Relaxed structures from a DFT study of Se on Si's site at the double Shockley stacking fault (6,2) on (0001) in SiC (P63mc); 4H polytype

They can include metastable forms, forms that only their symmetry keeps from distorting, and reference structures, such as a clean host or a free molecule. Many lattices were held, and may come from another functional. Learned potentials proposed many of the starting structures, and made any amorphous part.

A periodic cell with the fault and a point defect at one site (144 C, 1 Se and 143 Si atoms), relaxed in r2SCAN:
288
Lattice="9.2277 -5.3276 0 0 10.6552 0 -1.538 0.8879 30.1994" pbc="T T T"
Si 4.614 -2.664 0.009
Si 7.69 -2.664 0.009
Si 0.001 0 0.009
Si 3.076 0 0.009
Si 6.152 0 0.009
Si 1.539 2.663 0.009
Si 4.614 2.663 0.009
Si 7.69 2.664 0.009
Si 0.001 5.327 0.009
Si 3.076 5.327 0.009
Si 6.152 5.327 0.009
Si 1.538 7.991 0.009
C 4.615 -2.665 1.895
C 7.691 -2.665 1.895
C 0.001 -0.001 1.895
C 3.077 -0.001 1.895
C 6.153 -0.001 1.895
C 1.539 2.663 1.895
C 4.615 2.663 1.894
C 7.691 2.663 1.895
C 0.001 5.327 1.895
C 3.077 5.327 1.895
C 6.153 5.327 1.895
C 1.539 7.991 1.895
Si 7.691 -4.441 2.525
Si 3.077 -1.777 2.525
Si 6.153 -1.777 2.525
Si 1.539 0.887 2.525
Si 4.615 0.887 2.525
Si 7.691 0.887 2.525
Si 0.001 3.551 2.525
Si 3.077 3.551 2.525
Si 6.153 3.551 2.525
Si 1.539 6.215 2.525
Si 4.615 6.215 2.525
Si 0.001 8.878 2.525
C 7.691 -4.441 4.417
C 3.077 -1.777 4.417
C 6.153 -1.777 4.416
C 1.539 0.887 4.417
C 4.615 0.887 4.416
C 7.691 0.887 4.417
C 0.001 3.551 4.417
C 3.077 3.551 4.417
C 6.153 3.55 4.417
C 1.539 6.214 4.417
C 4.615 6.214 4.417
C 0.001 8.878 4.417
Si 4.615 -2.665 5.039
Si 7.691 -2.665 5.04
Si 0.001 -0.001 5.04
Si 3.077 -0.001 5.04
Si 6.153 -0.001 5.04
Si 1.539 2.663 5.04
Si 4.615 2.663 5.04
Si 7.691 2.663 5.039
Si 0.001 5.327 5.04
Si 3.077 5.326 5.04
Si 6.153 5.326 5.04
Si 1.539 7.99 5.04
C 4.614 -2.665 6.925
C 7.69 -2.665 6.925
C 0 -0.001 6.925
C 3.077 -0.001 6.925
C 6.152 -0.001 6.925
C 1.538 2.663 6.925
C 4.614 2.662 6.925
C 7.69 2.663 6.925
C 0.001 5.327 6.925
C 3.076 5.327 6.925
C 6.152 5.326 6.925
C 1.538 7.991 6.925
Si 1.538 -0.888 7.555
Si 4.615 -0.889 7.556
Si 7.691 -0.889 7.555
Si 0.001 1.775 7.556
Si 3.076 1.775 7.556
Si 6.153 1.775 7.556
Si 1.538 4.439 7.556
Si 4.614 4.438 7.555
Si 7.69 4.438 7.556
Si 0 7.103 7.556
Si 3.077 7.103 7.556
Si 6.152 7.102 7.556
C 1.538 -0.887 9.446
C 4.615 -0.889 9.448
C 7.691 -0.89 9.446
C 0 1.775 9.448
C 3.076 1.775 9.448
C 6.153 1.774 9.448
C 1.538 4.439 9.448
C 4.613 4.438 9.446
C 7.689 4.438 9.448
C 0 7.104 9.448
C 3.076 7.104 9.448
C 6.151 7.102 9.448
Si 4.614 -2.665 10.073
Si 7.689 -2.666 10.07
Si 3.077 -0.001 10.07
Si 6.155 -0.002 10.07
Si 1.538 2.663 10.073
Si 4.615 2.662 10.07
Si 7.69 2.663 10.073
Si 0.001 5.328 10.07
Si 3.076 5.328 10.07
Si 6.15 5.325 10.07
Si 1.538 7.993 10.07
Si -0.001 10.654 10.07
C 4.614 -2.665 11.962
C 7.688 -2.667 11.956
C 3.079 -0.001 11.956
C 6.157 -0.004 11.955
C 1.538 2.663 11.962
C 4.616 2.661 11.956
C 7.69 2.663 11.962
C 0.002 5.329 11.956
C 3.075 5.329 11.956
C 6.147 5.324 11.955
C 1.538 7.996 11.955
C -0.002 10.654 11.956
Si 3.076 -1.775 12.587
Si 6.154 -1.777 12.587
Si 1.538 0.881 12.58
Si 4.621 0.883 12.577
Si 7.692 0.886 12.587
Si -0.005 3.554 12.58
Si 3.082 3.554 12.58
Si 6.151 3.55 12.587
Si 1.538 6.223 12.577
Si 4.613 6.214 12.587
Si 7.683 6.211 12.577
Si 0.001 8.88 12.587
C 3.078 -1.776 14.477
C 6.153 -1.778 14.477
C 1.539 0.873 14.468
C 4.626 0.881 14.459
C 7.692 0.888 14.477
C 6.152 3.55 14.477
C -0.011 3.558 14.468
C 3.089 3.558 14.468
C 1.539 6.227 14.459
C 4.613 6.215 14.477
C 7.68 6.208 14.459
C 0 8.879 14.477
Si 4.616 -0.89 15.1
Si 7.686 -0.886 15.1
Si -0.004 1.772 15.062
Si 3.082 1.772 15.062
Si 6.155 1.775 15.1
Si 1.539 4.444 15.062
Si 4.619 4.441 15.101
Si 7.689 4.437 15.099
Si 0 7.105 15.099
Si 3.077 7.105 15.1
Si 6.151 7.102 15.099
Si 1.539 9.762 15.1
C 1.539 -0.884 16.998
C 4.623 -0.896 16.991
C 7.694 -0.891 16.998
C -0.137 1.696 16.964
C 3.215 1.695 16.964
C 6.163 1.771 16.991
C 4.611 4.437 16.998
C 7.682 4.432 16.991
C 1.539 4.598 16.964
C -0.001 7.114 16.991
C 3.079 7.114 16.991
C 6.142 7.099 16.991
Se 1.539 2.663 17.129
Si 4.615 -2.664 17.623
Si 6.15 0 17.629
Si 7.691 2.663 17.623
Si 6.154 5.328 17.629
Si 1.539 7.988 17.629
Si 7.647 -2.656 17.652
Si 3.091 -0.043 17.652
Si 4.658 2.672 17.652
Si -0.029 5.36 17.652
Si 3.106 5.361 17.652
Si -0.013 10.612 17.652
C 4.614 -2.664 19.513
C 7.689 -2.661 19.522
C 3.075 -0.003 19.522
C 6.151 0 19.514
C 4.616 2.666 19.522
C 7.69 2.663 19.513
C -0.003 5.327 19.522
C 3.08 5.327 19.522
C 6.154 5.328 19.514
C 1.539 7.989 19.514
C 0.002 10.652 19.521
C 1.538 2.663 19.593
Si 7.693 -4.439 20.143
Si 6.151 -1.773 20.149
Si 1.538 0.904 20.144
Si 4.612 0.889 20.143
Si 7.687 0.887 20.149
Si 0.015 3.543 20.145
Si 3.062 3.543 20.144
Si 6.153 3.554 20.148
Si 1.538 6.212 20.143
Si 4.618 6.215 20.149
Si 0.003 8.877 20.148
Si 3.074 8.877 20.149
C 7.691 -4.439 22.029
C 6.149 -1.774 22.032
C 1.538 0.879 22.039
C 4.612 0.889 22.029
C 7.687 0.889 22.032
C -0.008 3.557 22.039
C 3.084 3.557 22.038
C 6.154 3.554 22.031
C 1.538 6.214 22.029
C 4.616 6.217 22.032
C 0 8.877 22.031
C 3.075 8.877 22.032
Si 6.153 -3.55 22.662
Si 4.612 -0.887 22.662
Si 7.688 -0.887 22.665
Si 0.003 1.778 22.661
Si 3.073 1.778 22.661
Si 6.15 1.777 22.662
Si 1.538 4.436 22.661
Si 4.615 4.441 22.665
Si 7.691 4.441 22.662
Si 0 7.102 22.662
Si 3.076 7.102 22.662
Si 1.538 9.766 22.665
C 6.153 -3.55 24.554
C 4.612 -0.887 24.554
C 7.686 -0.886 24.557
C 0 1.776 24.554
C 3.076 1.776 24.554
C 6.151 1.777 24.554
C 1.538 4.44 24.554
C 4.617 4.442 24.557
C 7.691 4.44 24.553
C -0.001 7.103 24.553
C 3.076 7.102 24.554
C 1.538 9.764 24.557
Si 7.691 -4.439 25.177
Si 6.151 -1.775 25.178
Si 1.538 0.887 25.176
Si 4.613 0.889 25.177
Si 7.689 0.889 25.178
Si -0.001 3.552 25.176
Si 3.077 3.552 25.176
Si 6.153 3.553 25.178
Si 1.538 6.215 25.177
Si 4.615 6.216 25.178
Si 0 8.878 25.178
Si 3.076 8.878 25.178
C 7.69 -4.44 27.063
C 3.076 -1.776 27.064
C 6.151 -1.776 27.064
C 1.538 0.888 27.063
C 4.614 0.888 27.063
C 7.69 0.889 27.064
C 0 3.552 27.063
C 3.076 3.552 27.063
C 6.153 3.552 27.064
C 1.538 6.216 27.063
C 4.614 6.216 27.064
C 0 8.879 27.064
Si 4.614 -2.664 27.695
Si 7.69 -2.664 27.693
Si 0 0 27.693
Si 3.076 0 27.693
Si 6.152 0 27.694
Si 1.538 2.664 27.693
Si 4.614 2.664 27.693
Si 7.69 2.664 27.695
Si 0 5.328 27.693
Si 3.076 5.328 27.693
Si 6.152 5.328 27.694
Si 1.538 7.991 27.694
C 4.614 -2.664 29.586
C 7.69 -2.664 29.585
C 0 0 29.585
C 3.076 0 29.585
C 6.152 0 29.586
C 1.538 2.664 29.585
C 4.614 2.663 29.585
C 7.69 2.663 29.586
C 0 5.327 29.585
C 3.076 5.327 29.585
C 6.152 5.327 29.586
C 1.538 7.991 29.586

A periodic cell with the fault and a point defect at one site (144 C, 1 Se and 143 Si atoms), relaxed in r2SCAN:
288
Lattice="9.2277 -5.3276 0 0 10.6552 0 -1.538 0.8879 30.1994" pbc="T T T"
Si 7.689 -2.665 0.011
Si 3.075 -0.002 0.011
Si 6.151 -0.001 0.011
Si 1.538 2.662 0.011
Si 4.613 2.662 0.011
Si 7.689 2.662 0.011
Si 0 5.326 0.011
Si 3.075 5.326 0.011
Si 6.151 5.326 0.011
Si 1.538 7.99 0.011
Si 4.613 7.99 0.011
Si 0 10.654 0.011
C 7.69 -2.665 1.896
C 3.076 -0.002 1.896
C 6.152 -0.002 1.896
C 1.538 2.662 1.896
C 4.614 2.662 1.896
C 7.69 2.662 1.896
C 0 5.326 1.896
C 3.076 5.326 1.896
C 6.152 5.326 1.896
C 1.538 7.99 1.896
C 4.614 7.99 1.896
C 0 10.654 1.896
Si 6.152 -1.778 2.527
Si 1.538 0.886 2.527
Si 4.614 0.886 2.527
Si 7.69 0.886 2.527
Si 0 3.55 2.527
Si 3.076 3.55 2.527
Si 6.152 3.55 2.527
Si 1.538 6.214 2.527
Si 4.614 6.214 2.527
Si 7.69 6.214 2.527
Si 0 8.878 2.527
Si 3.076 8.878 2.527
C 6.152 -1.778 4.418
C 1.538 0.886 4.418
C 4.614 0.886 4.418
C 7.69 0.886 4.419
C 0 3.55 4.419
C 3.076 3.55 4.419
C 6.152 3.55 4.419
C 1.538 6.214 4.418
C 4.614 6.214 4.418
C 7.69 6.214 4.418
C 0 8.877 4.418
C 3.076 8.878 4.418
Si 7.69 -2.666 5.042
Si 3.076 -0.002 5.042
Si 6.152 -0.002 5.043
Si 1.538 2.662 5.043
Si 4.614 2.662 5.042
Si 7.69 2.662 5.042
Si 0 5.326 5.042
Si 3.076 5.326 5.042
Si 6.152 5.326 5.042
Si 1.538 7.99 5.042
Si 4.614 7.99 5.042
Si 0 10.653 5.042
C 7.688 -2.665 6.927
C 3.075 -0.001 6.927
C 6.151 -0.002 6.928
C 1.537 2.662 6.928
C 4.613 2.662 6.927
C 7.689 2.662 6.927
C -0.001 5.326 6.927
C 3.075 5.326 6.927
C 6.151 5.326 6.927
C 1.537 7.99 6.927
C 4.613 7.99 6.927
C -0.001 10.654 6.927
Si 4.613 -0.89 7.559
Si 7.689 -0.89 7.558
Si -0.001 1.774 7.558
Si 3.075 1.774 7.559
Si 6.151 1.774 7.559
Si 1.537 4.438 7.558
Si 4.613 4.438 7.558
Si 7.688 4.438 7.559
Si -0.001 7.102 7.559
Si 3.075 7.102 7.559
Si 6.151 7.102 7.559
Si 1.537 9.766 7.558
C 7.689 -0.89 9.449
C -0.002 1.774 9.45
C 1.537 4.439 9.45
C 4.612 4.438 9.449
C 7.688 4.438 9.45
C 1.537 9.767 9.449
C 4.613 -0.889 9.451
C 3.075 1.775 9.45
C 6.151 1.774 9.451
C -0.001 7.103 9.45
C 3.074 7.103 9.451
C 6.15 7.102 9.45
Si 7.688 -2.666 10.074
Si 3.075 -0.001 10.075
Si 6.152 -0.003 10.074
Si 1.536 2.662 10.073
Si 4.613 2.663 10.074
Si 7.689 2.663 10.076
Si -0.001 5.326 10.075
Si 3.075 5.326 10.074
Si 6.15 5.326 10.075
Si 1.537 7.992 10.074
Si 4.613 7.99 10.076
Si -0.002 10.653 10.074
C 7.687 -2.667 11.959
C 3.075 0 11.961
C 6.154 -0.004 11.959
C 1.536 2.662 11.96
C 4.613 2.663 11.961
C 7.689 2.662 11.963
C 0 5.326 11.961
C 3.075 5.327 11.961
C 6.149 5.325 11.96
C 1.537 7.995 11.959
C 4.613 7.991 11.962
C -0.003 10.653 11.959
Si 3.075 -1.776 12.589
Si 6.152 -1.779 12.59
Si 1.532 0.886 12.584
Si 4.619 0.885 12.581
Si 7.69 0.887 12.59
Si -0.004 3.547 12.584
Si 3.074 3.55 12.582
Si 6.151 3.55 12.589
Si 1.538 6.221 12.581
Si 4.613 6.215 12.589
Si 7.686 6.213 12.589
Si -0.002 8.879 12.59
C 3.076 -1.773 14.477
C 6.153 -1.778 14.478
C 1.532 0.884 14.471
C 4.627 0.884 14.467
C 7.693 0.886 14.478
C -0.005 3.547 14.471
C 3.072 3.548 14.478
C 6.152 3.55 14.476
C 1.541 6.227 14.466
C 4.612 6.216 14.476
C 7.687 6.213 14.47
C -0.001 8.88 14.478
Si 1.537 -0.887 15.106
Si 4.616 -0.89 15.103
Si 7.691 -0.89 15.106
Si -0.002 1.774 15.118
Si 3.076 1.755 15.053
Si 6.158 1.777 15.105
Si 1.521 4.449 15.053
Si 4.619 4.442 15.101
Si 7.688 4.442 15.107
Si 0 7.106 15.103
Si 3.08 7.107 15.105
Si 6.154 7.1 15.107
C 3.189 1.677 16.924
C 1.509 4.585 16.924
C 4.625 -0.895 16.994
C 7.682 -0.892 16.994
C -0.046 1.748 16.975
C 6.17 1.773 16.995
C 4.622 4.443 16.984
C 7.689 4.434 16.996
C 0 7.115 16.994
C 3.083 7.119 16.995
C 6.148 7.104 16.996
C 1.532 9.762 16.994
Si 4.622 -2.665 17.623
Si 7.7 -2.672 17.618
Si 3.075 -0.055 17.62
Si -0.001 0.012 17.617
Si 6.151 -0.001 17.624
Si 4.646 2.678 17.632
Si 7.694 2.67 17.623
Si 3.104 5.347 17.632
Si 6.159 5.331 17.616
Si -0.047 5.353 17.62
Si 1.537 7.99 17.624
Se 1.925 2.886 17.782
C 7.678 -2.667 19.511
C 3.069 -0.002 19.509
C 6.148 -0.004 19.512
C 4.621 2.653 19.52
C 7.689 2.66 19.512
C -0.004 5.321 19.509
C 3.07 5.338 19.52
C 6.147 5.324 19.51
C 1.533 7.989 19.512
C 4.611 7.991 19.512
C -0.008 10.646 19.511
C 1.506 2.645 19.677
Si 6.144 -1.777 20.137
Si 4.615 0.884 20.143
Si 7.681 0.888 20.141
Si 6.155 3.548 20.144
Si 1.535 6.218 20.143
Si 4.613 6.219 20.144
Si 7.687 6.213 20.138
Si -0.005 8.873 20.137
Si 3.072 8.871 20.141
Si 1.518 0.841 20.166
Si -0.05 3.557 20.166
Si 3.102 3.567 20.152
C 6.149 -1.776 22.027
C 1.538 0.88 22.043
C 4.61 0.885 22.029
C 7.686 0.887 22.027
C -0.007 3.556 22.043
C 3.083 3.556 22.042
C 6.151 3.553 22.03
C 1.533 6.214 22.029
C 4.614 6.215 22.03
C 7.688 6.215 22.027
C -0.002 8.877 22.027
C 3.073 8.876 22.027
Si 6.151 -3.552 22.66
Si 4.61 -0.89 22.66
Si 7.682 -0.885 22.668
Si -0.004 1.774 22.662
Si 3.077 1.776 22.664
Si 6.148 1.776 22.659
Si 1.538 4.441 22.664
Si 4.617 4.442 22.668
Si 7.689 4.439 22.66
Si -0.004 7.102 22.66
Si 3.074 7.1 22.659
Si 1.537 9.759 22.668
C 6.151 -3.552 24.553
C 4.611 -0.89 24.553
C 7.685 -0.887 24.557
C -0.002 1.775 24.553
C 3.074 1.775 24.555
C 6.149 1.776 24.552
C 1.536 4.439 24.555
C 4.615 4.44 24.558
C 7.689 4.439 24.553
C -0.003 7.102 24.552
C 3.074 7.102 24.552
C 1.536 9.763 24.557
Si 6.149 -1.777 25.179
Si 1.537 0.886 25.178
Si 4.612 0.887 25.177
Si 7.687 0.888 25.178
Si -0.002 3.551 25.178
Si 3.075 3.551 25.178
Si 6.152 3.551 25.179
Si 1.536 6.215 25.177
Si 4.613 6.216 25.179
Si 7.688 6.215 25.177
Si -0.002 8.877 25.179
Si 3.075 8.877 25.178
C 6.15 -1.777 27.064
C 1.537 0.887 27.063
C 4.613 0.887 27.063
C 7.689 0.887 27.064
C -0.001 3.55 27.063
C 3.075 3.551 27.064
C 6.152 3.55 27.064
C 1.537 6.214 27.063
C 4.613 6.215 27.064
C 7.689 6.214 27.063
C -0.001 8.878 27.064
C 3.075 8.878 27.064
Si 7.689 -2.665 27.695
Si 3.075 -0.001 27.694
Si 6.151 -0.001 27.695
Si 1.537 2.663 27.694
Si 4.613 2.663 27.695
Si 7.689 2.663 27.696
Si -0.001 5.326 27.694
Si 3.075 5.327 27.695
Si 6.151 5.327 27.694
Si 1.537 7.99 27.695
Si 4.613 7.99 27.696
Si -0.001 10.654 27.694
C 7.689 -2.665 29.586
C 3.075 -0.002 29.586
C 6.151 -0.001 29.586
C 1.538 2.662 29.586
C 4.613 2.662 29.586
C 7.689 2.662 29.587
C 0 5.326 29.586
C 3.075 5.326 29.586
C 6.151 5.326 29.586
C 1.537 7.99 29.586
C 4.613 7.99 29.587
C -0.001 10.654 29.586

A periodic cell with the fault and a point defect at one site (144 C, 1 Se and 143 Si atoms), relaxed in r2SCAN:
288
Lattice="9.2277 -5.3276 0 0 10.6552 0 -1.538 0.8879 30.1994" pbc="T T T"
Si 4.617 -2.662 0.008
Si 7.693 -2.662 0.008
Si 0.004 0.001 0.008
Si 3.079 0.001 0.008
Si 6.155 0.001 0.008
Si 1.541 2.665 0.008
Si 4.617 2.665 0.008
Si 7.693 2.665 0.008
Si 0.004 5.329 0.008
Si 3.079 5.329 0.008
Si 6.155 5.329 0.008
Si 1.542 7.993 0.008
C 7.69 -2.665 1.893
C 3.076 -0.001 1.893
C 6.152 -0.001 1.893
C 1.538 2.663 1.893
C 4.614 2.663 1.893
C 7.69 2.663 1.893
C 0 5.326 1.893
C 3.076 5.327 1.893
C 6.152 5.327 1.893
C 1.538 7.99 1.893
C 4.614 7.99 1.893
C 0 10.654 1.893
Si 6.151 -1.777 2.525
Si 1.537 0.886 2.524
Si 4.613 0.886 2.524
Si 7.689 0.886 2.524
Si -0.001 3.55 2.525
Si 3.075 3.55 2.524
Si 6.151 3.55 2.524
Si 1.537 6.214 2.524
Si 4.613 6.214 2.524
Si 7.689 6.214 2.525
Si -0.001 8.878 2.525
Si 3.075 8.878 2.525
C 6.146 -1.78 4.416
C 1.533 0.884 4.415
C 4.609 0.884 4.415
C 7.684 0.884 4.416
C -0.005 3.548 4.416
C 3.071 3.548 4.415
C 6.147 3.548 4.415
C 1.532 6.212 4.415
C 4.608 6.212 4.415
C 7.685 6.212 4.415
C -0.005 8.875 4.416
C 3.07 8.875 4.416
Si 7.684 -2.668 5.04
Si 3.07 -0.004 5.04
Si 6.145 -0.004 5.04
Si 1.532 2.66 5.04
Si 4.608 2.659 5.039
Si 7.684 2.659 5.04
Si -0.006 5.323 5.04
Si 3.069 5.324 5.039
Si 6.146 5.323 5.039
Si 1.532 7.987 5.04
Si 4.607 7.987 5.04
Si -0.006 10.651 5.04
C 7.679 -2.67 6.924
C 3.065 -0.007 6.925
C 6.141 -0.006 6.925
C 1.527 2.657 6.924
C 4.603 2.656 6.923
C 7.679 2.657 6.925
C -0.011 5.321 6.925
C 3.064 5.321 6.923
C 6.14 5.321 6.924
C 1.527 7.984 6.925
C 4.602 7.985 6.925
C -0.011 10.648 6.924
Si 4.602 -0.895 7.557
Si 7.678 -0.894 7.556
Si -0.012 1.769 7.556
Si 3.064 1.768 7.556
Si 6.14 1.769 7.557
Si 1.526 4.433 7.556
Si 4.6 4.431 7.553
Si 7.678 4.432 7.555
Si -0.011 7.096 7.557
Si 3.064 7.096 7.557
Si 6.14 7.097 7.555
Si 1.527 9.76 7.556
C 4.599 -0.897 9.449
C 7.674 -0.896 9.448
C -0.015 1.766 9.447
C 3.06 1.765 9.448
C 6.137 1.767 9.449
C 1.521 4.43 9.448
C 4.594 4.427 9.441
C 7.674 4.43 9.445
C -0.015 7.094 9.45
C 3.061 7.094 9.449
C 6.136 7.094 9.445
C 1.524 9.757 9.448
Si 7.674 -2.673 10.071
Si 3.06 -0.01 10.074
Si 6.137 -0.009 10.075
Si 1.522 2.654 10.072
Si 4.597 2.653 10.071
Si 7.675 2.655 10.074
Si -0.016 5.318 10.074
Si 3.059 5.317 10.071
Si 6.13 5.314 10.063
Si 1.523 7.982 10.075
Si 4.599 7.982 10.074
Si -0.015 10.644 10.071
C 6.12 5.308 11.939
C 7.671 -2.676 11.954
C 3.057 -0.012 11.961
C 6.135 -0.011 11.963
C 4.594 2.65 11.959
C 1.52 2.652 11.959
C 7.673 2.653 11.961
C -0.018 5.316 11.962
C 3.055 5.316 11.959
C 1.521 7.981 11.963
C 4.597 7.98 11.961
C -0.019 10.643 11.954
Si 6.136 -1.789 12.589
Si 1.516 0.876 12.586
Si 4.597 0.875 12.586
Si 7.673 0.878 12.59
Si -0.02 3.537 12.586
Si 3.058 3.54 12.581
Si 6.132 3.538 12.583
Si 1.52 6.205 12.586
Si 4.593 6.203 12.583
Si 7.654 6.194 12.56
Si -0.018 8.87 12.589
Si 3.06 8.868 12.589
C 7.638 6.184 14.418
C 6.138 -1.788 14.478
C 1.516 0.881 14.477
C 4.599 0.875 14.48
C 7.675 0.876 14.478
C -0.015 3.534 14.477
C 3.063 3.542 14.477
C 6.13 3.533 14.471
C 1.521 6.207 14.48
C 4.589 6.203 14.471
C -0.016 8.871 14.478
C 3.06 8.87 14.477
Si 4.6 -0.901 15.103
Si 7.68 -0.901 15.104
Si -0.069 1.734 15.071
Si 3.06 1.766 15.073
Si 6.14 1.764 15.106
Si 1.524 4.428 15.073
Si 4.608 4.434 15.104
Si 7.663 4.427 15.097
Si -0.017 7.095 15.103
Si 3.062 7.097 15.105
Si 6.129 7.085 15.097
Si 1.523 9.763 15.104
C -0.297 1.602 16.854
C 1.527 -0.881 16.993
C 4.61 -0.885 16.992
C 7.692 -0.904 16.993
C 3.188 1.767 16.986
C 6.162 1.753 16.996
C 4.622 4.443 16.993
C 7.658 4.384 16.989
C 1.588 4.54 16.985
C 0.002 7.096 16.992
C 3.063 7.121 16.996
C 6.089 7.102 16.989
Si 7.64 -2.697 17.591
Si 3.074 -0.029 17.629
Si 6.153 -0.012 17.623
Si 7.687 2.64 17.621
Si 4.672 2.686 17.64
Si -0.025 5.338 17.628
Si 6.156 5.329 17.612
Si 3.126 5.364 17.64
Si 1.53 7.996 17.623
Si 4.594 7.999 17.621
Si -0.052 10.626 17.591
Se 1.63 2.716 17.686
C 4.626 -2.651 19.511
C 7.709 -2.66 19.496
C 0.014 0.014 19.496
C 3.088 0.01 19.51
C 6.164 0.004 19.51
C 4.648 2.674 19.522
C 7.708 2.666 19.511
C 0.016 5.331 19.51
C 3.103 5.35 19.522
C 6.169 5.336 19.508
C 1.549 7.999 19.51
C 1.614 2.706 19.65
Si 7.708 -4.43 20.132
Si 3.088 -1.774 20.139
Si 6.168 -1.77 20.13
Si 4.635 0.897 20.141
Si 7.698 0.896 20.139
Si 6.182 3.562 20.145
Si 1.558 6.228 20.141
Si 4.639 6.235 20.145
Si 0.014 8.889 20.131
Si 1.551 0.868 20.155
Si -0.01 3.571 20.155
Si 3.151 3.594 20.179
C 7.705 -4.431 22.023
C 3.089 -1.767 22.025
C 6.168 -1.767 22.021
C 1.553 0.899 22.031
C 4.628 0.896 22.026
C 7.704 0.895 22.025
C 0.017 3.56 22.031
C 6.172 3.563 22.031
C 1.552 6.224 22.026
C 4.634 6.228 22.031
C 0.015 8.889 22.021
C 3.112 3.572 22.053
Si 6.17 -3.542 22.658
Si 1.552 -0.883 22.66
Si 4.629 -0.881 22.655
Si 7.701 -0.878 22.66
Si 0.011 1.782 22.659
Si 3.096 1.788 22.662
Si 6.167 1.786 22.657
Si 1.559 4.451 22.661
Si 4.644 4.457 22.676
Si 7.707 4.45 22.658
Si 0.014 7.113 22.655
Si 3.092 7.112 22.657
C 1.551 -0.881 24.55
C 4.627 -0.881 24.548
C 7.702 -0.881 24.55
C 0.013 1.783 24.549
C 6.164 1.784 24.549
C 0.012 7.111 24.548
C 3.089 7.111 24.549
C 6.166 -3.543 24.551
C 3.089 1.784 24.552
C 1.551 4.447 24.552
C 7.705 4.448 24.551
C 4.633 4.451 24.562
Si 7.702 -4.433 25.175
Si 3.089 -1.769 25.174
Si 6.164 -1.769 25.175
Si 1.55 0.895 25.175
Si 4.627 0.894 25.174
Si 7.702 0.896 25.174
Si 0.012 3.559 25.175
Si 3.09 3.56 25.176
Si 6.168 3.559 25.178
Si 1.55 6.223 25.174
Si 4.628 6.226 25.178
Si 0.012 8.886 25.175
C 7.698 -4.435 27.06
C 3.085 -1.771 27.059
C 6.16 -1.771 27.06
C 1.546 0.893 27.06
C 4.623 0.893 27.06
C 7.699 0.893 27.059
C 0.008 3.556 27.06
C 3.085 3.557 27.061
C 6.162 3.556 27.062
C 1.547 6.221 27.06
C 4.623 6.222 27.062
C 0.009 8.884 27.06
Si 4.622 -2.658 27.693
Si 7.697 -2.659 27.692
Si 0.008 0.004 27.692
Si 3.084 0.005 27.691
Si 6.16 0.005 27.691
Si 1.546 2.668 27.692
Si 4.622 2.668 27.692
Si 7.698 2.668 27.693
Si 0.008 5.332 27.691
Si 3.084 5.333 27.692
Si 6.16 5.332 27.692
Si 1.546 7.996 27.692
C 4.618 -2.661 29.584
C 7.694 -2.662 29.583
C 0.004 0.002 29.583
C 3.08 0.002 29.582
C 6.156 0.002 29.583
C 1.542 2.666 29.583
C 4.618 2.666 29.583
C 7.694 2.665 29.584
C 0.004 5.329 29.583
C 3.08 5.33 29.583
C 6.156 5.33 29.584
C 1.542 7.993 29.583
